Relaxed crystal structures

KCdAu3(CN)6 (P312), relaxed in r2SCAN:
{"group": "P312", "cell": {"a": 6.834, "c": 8.269}, "sites": [["K", "1a", 0, 0, 0], ["Cd", "1c", "1/3", "2/3", 0], ["Au", "3k", 0.8297, 0.1703, 0.5], ["C", "6l", 0.3365, 0.0255, 0.2922], ["N", "6l", 0.0633, 0.392, 0.1707]]}

KCu3Cd(CN)6 (P312), relaxed in r2SCAN:
{"group": "P312", "cell": {"a": 6.809, "c": 7.911}, "sites": [["K", "1a", 0, 0, 0], ["Cd", "1c", "1/3", "2/3", 0], ["Cu", "3k", 0.7997, 0.2003, 0.5], ["C", "6l", 0.3644, 0.0404, 0.3032], ["N", "6l", 0.0614, 0.3942, 0.1785]]}

KCu3Cd(CN)6 (P312), relaxed in r2SCAN:
{"group": "P312", "cell": {"a": 6.772, "c": 8.023}, "sites": [["K", "1a", 0, 0, 0], ["Cd", "1c", "1/3", "2/3", 0], ["Cu", "3k", 0.859, 0.141, 0.5], ["C", "6l", 0.3078, 0.0098, 0.3059], ["N", "6l", 0.0696, 0.3913, 0.1811]]}

KCu3Cd(CN)6 (C2), relaxed in r2SCAN:
{"group": "C2", "cell": {"a": 6.931, "b": 10.917, "c": 8.849, "beta": 101.01}, "sites": [["K", "2a", 0, 0, 0], ["Cd", "2a", 0, 0.3554, 0], ["Cu", "2b", 0, 0.1601, 0.5], ["Cu", "2b", 0, 0.5592, 0.5], ["Cu", "2b", 0, 0.8259, 0.5], ["C", "4c", -0.0689, 0.1793, 0.2906], ["C", "4c", -0.0662, 0.5324, 0.2909], ["C", "4c", 0.3804, 0.3375, 0.297], ["N", "4c", -0.0983, 0.2051, 0.1608], ["N", "4c", -0.1024, 0.4996, 0.1636], ["N", "4c", 0.2985, 0.3499, 0.1707]]}

BaCu2Cd(CN)6 (C2/m), relaxed in r2SCAN:
{"group": "C2/m", "cell": {"a": 5.112, "b": 15.601, "c": 8.849, "beta": 116.41}, "sites": [["Ba", "2a", 0, 0, 0], ["Cd", "2d", 0.5, 0, 0.5], ["Cu", "4h", 0, 0.2333, 0.5], ["C", "8j", 0.1408, 0.1739, 0.3606], ["N", "8j", 0.1759, 0.1217, 0.2763], ["C", "4i", 0.6598, 0, 0.3162], ["N", "4i", 0.6777, 0, 0.1903]]}

BaCdAu2(CN)6 (C2/m), relaxed in r2SCAN:
{"group": "C2/m", "cell": {"a": 6.154, "b": 10.627, "c": 10.216, "beta": 95.1}, "sites": [["Ba", "2a", 0, 0, 0], ["Cd", "2d", 0.5, 0, 0.5], ["Au", "4h", 0, 0.1752, 0.5], ["C", "8j", -0.0749, 0.171, 0.3079], ["N", "8j", -0.1158, 0.1637, 0.1953], ["C", "4i", 0.4227, 0, 0.2984], ["N", "4i", 0.3694, 0, 0.1872]]}

KCu3Cd(CN)6 (R3), relaxed in r2SCAN:
{"group": "R3", "cell": {"a": 6.774, "c": 25.684}, "sites": [["Cd", "3a", 0, 0, 0], ["K", "3a", 0, 0, 0.3436], ["Cu", "9b", 0.3793, 0.1825, 0.1651], ["C", "9b", 0.3388, 0.243, 0.0973], ["C", "9b", 0.3644, 0.1026, 0.2341], ["N", "9b", 0.2892, 0.2609, 0.0549], ["N", "9b", 0.3687, 0.0778, 0.2788]]}

KCdAu3(CN)6 (C2), relaxed in r2SCAN:
{"group": "C2", "cell": {"a": 6.794, "b": 10.886, "c": 9.333, "beta": 103.26}, "sites": [["K", "2a", 0, 0, 0], ["Cd", "2a", 0, 0.3489, 0], ["Au", "2b", 0, 0.1711, 0.5], ["Au", "2b", 0, 0.5291, 0.5], ["Au", "2b", 0, 0.8361, 0.5], ["C", "4c", -0.0621, 0.1825, 0.2836], ["C", "4c", -0.0599, 0.5151, 0.2835], ["C", "4c", 0.3894, 0.3394, 0.2859], ["N", "4c", -0.0884, 0.2007, 0.158], ["N", "4c", -0.0919, 0.4934, 0.1585], ["N", "4c", 0.3147, 0.3441, 0.1611]]}

KAg3Cd(CN)6 (C2), relaxed in r2SCAN:
{"group": "C2", "cell": {"a": 6.815, "b": 11.106, "c": 9.205, "beta": 99.17}, "sites": [["K", "2a", 0, 0, 0], ["Cd", "2a", 0, 0.3476, 0], ["Ag", "2b", 0, 0.1521, 0.5], ["Ag", "2b", 0, 0.545, 0.5], ["Ag", "2b", 0, 0.8368, 0.5], ["C", "4c", -0.0773, 0.1735, 0.2788], ["C", "4c", -0.075, 0.5215, 0.2783], ["C", "4c", 0.3778, 0.3406, 0.2839], ["N", "4c", -0.1031, 0.2014, 0.1557], ["N", "4c", -0.1082, 0.4908, 0.1563], ["N", "4c", 0.2981, 0.3455, 0.1631]]}

K2CdAu2(CN)6 (C2/m), relaxed in r2SCAN:
{"group": "C2/m", "cell": {"a": 8.684, "b": 11.351, "c": 7.058, "beta": 99.81}, "sites": [["K", "4g", 0, 0.3092, 0], ["Cd", "2c", 0, 0, 0.5], ["Au", "4h", 0, 0.3609, 0.5], ["C", "8j", 0.2853, 0.1447, 0.3525], ["N", "8j", 0.1558, 0.1507, 0.276], ["C", "4i", -0.189, 0, 0.2644], ["N", "4i", -0.2956, 0, 0.1409]]}

K2CdAu2(CN)6 (C2/m), relaxed in r2SCAN:
{"group": "C2/m", "cell": {"a": 7.96, "b": 10.725, "c": 8.052, "beta": 95.93}, "sites": [["K", "4g", 0, 0.2099, 0], ["Cd", "2c", 0, 0, 0.5], ["Au", "4h", 0, 0.352, 0.5], ["C", "8j", -0.3328, 0.1545, 0.3351], ["N", "8j", -0.234, 0.1633, 0.2389], ["C", "4i", 0.1308, 0, 0.2881], ["N", "4i", 0.1886, 0, 0.1618]]}

K2Cu2Cd(CN)6 (C2/m), relaxed in r2SCAN:
{"group": "C2/m", "cell": {"a": 7.667, "b": 10.826, "c": 7.638, "beta": 98.02}, "sites": [["K", "4g", 0, 0.214, 0], ["Cd", "2c", 0, 0, 0.5], ["Cu", "4h", 0, 0.3661, 0.5], ["C", "8j", -0.3303, 0.1486, 0.352], ["N", "8j", -0.2191, 0.1653, 0.2647], ["C", "4i", 0.1451, 0, 0.283], ["N", "4i", 0.2128, 0, 0.1563]]}

K2Cu2Cd(CN)6 (C2/m), relaxed in r2SCAN:
{"group": "C2/m", "cell": {"a": 7.813, "b": 10.809, "c": 7.376, "beta": 87.95}, "sites": [["K", "4g", 0, 0.3054, 0], ["Cd", "2c", 0, 0, 0.5], ["Cu", "4h", 0, 0.3665, 0.5], ["C", "8j", -0.306, 0.1484, 0.3518], ["N", "8j", -0.1805, 0.1644, 0.2646], ["C", "4i", 0.1863, 0, 0.2812], ["N", "4i", 0.2912, 0, 0.166]]}

K2Cu2Cd(CN)6 (Cm), relaxed in r2SCAN:
{"group": "Cm", "cell": {"a": 8.001, "b": 10.347, "c": 7.837, "beta": 80.17}, "sites": [["K", "4b", 0, 0.3022, 0], ["Cd", "2a", -0.0552, 0, 0.4669], ["Cu", "4b", -0.0512, 0.3358, 0.4419], ["C", "4b", -0.323, 0.1667, 0.3496], ["N", "4b", -0.1737, 0.1692, 0.3192], ["C", "4b", 0.321, 0.161, 0.6665], ["N", "4b", 0.248, 0.1647, 0.8082], ["C", "2a", 0.2068, 0, 0.3319], ["N", "2a", 0.3485, 0, 0.2637], ["C", "2a", -0.1867, 0, 0.7301], ["N", "2a", -0.2654, 0, 0.8687]]}

K2Cu2Cd(CN)6 (C2/m), relaxed in PBEsol:
{"group": "C2/m", "cell": {"a": 7.545, "b": 10.943, "c": 7.675, "beta": 98.3}, "sites": [["K", "4g", 0, 0.209, 0], ["Cd", "2c", 0, 0, 0.5], ["Cu", "4h", 0, 0.3712, 0.5], ["C", "8j", -0.3321, 0.1463, 0.3508], ["N", "8j", -0.2234, 0.1661, 0.2592], ["C", "4i", 0.1431, 0, 0.2868], ["N", "4i", 0.2074, 0, 0.1574]]}
